Relaxed point defects in O2CdK2 (P21/c)

Each is one defect in a periodic cell, named by the atoms that it adds and removes. Nearby atoms may have rearranged, and its site needn't be the most stable one. Unless it was free, the lattice is the bulk crystal's, which may come from another functional.

One interstitial O atom (Cd16K32O33), relaxed in r2SCAN with the lattice free:
81
Lattice="-0.7429 6.7175 6.3905 -0.588 -6.7218 6.4125 15.9679 -0.2135 19.4836" pbc="T T T"
O -0.279 -3.339 3.257
K 0.819 1.029 4.313
O 2.005 -2.52 6.132
O -0.588 -6.68 6.442
O -0.644 -0.007 6.392
O 2.72 0.887 6.817
Cd 1.185 -0.776 7.141
K 0.573 -4.321 7.522
K 0.454 2.378 7.548
K 3.684 -2.362 8.495
Cd 3.217 0.833 8.989
O 1.582 -0.745 9.313
O 1.509 5.973 9.303
O -0.954 -3.348 9.577
O 5.055 -0.098 9.591
O 2.451 -4.14 10.002
O 2.362 2.576 10.005
Cd 0.852 -2.519 10.328
Cd 0.795 4.213 10.37
K 0.163 1.029 10.747
K 6.41 -1.67 11.225
K 6.124 1.757 11.204
K 3.303 -0.876 11.714
K 3.305 5.865 11.727
Cd 2.896 -4.077 12.184
Cd 2.908 2.62 12.162
O 1.215 -2.541 12.505
O 4.694 -3.072 12.775
O 4.734 3.559 12.775
O 7.662 -0.089 12.953
O 2.035 0.883 13.194
Cd 0.491 -0.778 13.553
K 5.659 -4.885 14.449
K 5.786 1.686 14.367
K 6.097 5.141 14.44
K 6.08 -1.593 14.453
K 9.199 -1.936 14.702
K 8.913 1.491 14.681
K 2.976 -2.358 14.919
Cd 2.559 0.836 15.356
O 4.395 -0.103 15.955
O 7.29 3.269 16.148
O 7.368 -3.45 16.159
O 10.268 -0.081 16.314
Cd 12.107 -1.012 16.916
K 11.639 2.183 17.41
K 5.253 1.91 17.482
K 5.83 -1.659 17.642
K 8.655 -5.308 17.865
K 9.076 -2.016 17.869
K 8.483 1.398 17.855
K 8.794 4.853 17.929
Cd 14.138 0.597 18.765
O 12.603 -1.066 19.088
O 6.445 0.409 19.282
O 7.548 -0.592 19.426
O 10.041 -3.829 19.543
O 9.846 2.98 19.52
O 13.318 2.341 19.773
Cd 11.839 -2.824 20.134
Cd 11.672 3.919 20.134
K 11.432 -6.025 20.604
K 11.276 0.673 20.569
K 8.163 1.475 21.067
K 8.739 -2.093 21.226
K 14.504 -1.208 21.592
Cd 13.786 2.325 21.926
Cd 13.883 -4.382 21.989
O 12.284 -2.761 22.316
O 12.218 3.962 22.291
O 9.597 -0.081 22.753
O 13.153 -6.156 23.005
O 13.071 0.566 22.993
Cd 11.433 -1.019 23.352
K 11.016 2.174 23.789
K 14.126 4.16 24.748
K 14.162 -2.58 24.795
Cd 13.501 0.595 25.155
O 11.957 -1.066 25.515
O 12.777 2.358 26.204
K 13.83 -1.213 27.961
